Relaxed crystal structures

Ho3NiGe2 (Pnma), relaxed in r2SCAN:
{"group": "Pnma", "cell": {"a": 11.276, "b": 4.128, "c": 11.182}, "sites": [["Ho", "4c", 0.3806, 0.25, 0.4439], ["Ho", "4c", 0.0582, 0.25, 0.3727], ["Ho", "4c", 0.2204, 0.25, 0.6973], ["Ni", "4c", 0.1282, 0.25, 0.1333], ["Ge", "4c", 0.4822, 0.25, 0.6874], ["Ge", "4c", 0.3071, 0.25, 0.0041]]}

HoThSe2 (R-3m), relaxed in r2SCAN:
{"group": "R-3m", "cell": {"a": 3.961, "c": 21.828}, "sites": [["Ho", "3a", 0, 0, 0], ["Th", "3b", 0, 0, 0.5], ["Se", "6c", 0, 0, 0.2574]]}

HoThAsSe (R3m), relaxed in r2SCAN:
{"group": "R3m", "cell": {"a": 4.117, "c": 20.644}, "sites": [["Ho", "3a", 0, 0, 0], ["Th", "3a", 0, 0, 0.5086], ["As", "3a", 0, 0, 0.2596], ["Se", "3a", 0, 0, 0.7495]]}

HoThAsSe (P4/mmm), relaxed in r2SCAN:
{"group": "P4/mmm", "cell": {"a": 4.149, "c": 5.885}, "sites": [["Ho", "1a", 0, 0, 0], ["As", "1c", 0.5, 0.5, 0], ["Th", "1d", 0.5, 0.5, 0.5], ["Se", "1b", 0, 0, 0.5]]}

HoThAsS (P4/mmm), relaxed in r2SCAN:
{"group": "P4/mmm", "cell": {"a": 4.052, "c": 5.827}, "sites": [["Ho", "1a", 0, 0, 0], ["As", "1c", 0.5, 0.5, 0], ["Th", "1d", 0.5, 0.5, 0.5], ["S", "1b", 0, 0, 0.5]]}

Ho2ThAsSe2 (Immm), relaxed in r2SCAN:
{"group": "Immm", "cell": {"a": 4.045, "b": 5.829, "c": 12.526}, "sites": [["Th", "2a", 0, 0, 0], ["As", "2d", 0.5, 0, 0.5], ["Ho", "4i", 0, 0, 0.3433], ["Se", "4j", 0.5, 0, 0.1781]]}

Ho5Th3S6 (R-3m), relaxed in r2SCAN:
{"group": "R-3m", "cell": {"a": 7.724, "c": 19.517}, "sites": [["Ho", "3a", 0, 0, 0], ["Ho", "3b", 0, 0, 0.5], ["Ho", "9e", 0.5, 0, 0], ["Th", "9d", 0.5, 0, 0.5], ["S", "18h", 0.1707, 0.8293, 0.0786]]}

Ho2Th2SiSe3 (P4/mmm), relaxed in r2SCAN:
{"group": "P4/mmm", "cell": {"a": 5.862, "c": 5.878}, "sites": [["Si", "1a", 0, 0, 0], ["Se", "1c", 0.5, 0.5, 0], ["Ho", "2f", 0, 0.5, 0], ["Th", "1b", 0, 0, 0.5], ["Th", "1d", 0.5, 0.5, 0.5], ["Se", "2e", 0, 0.5, 0.5]]}
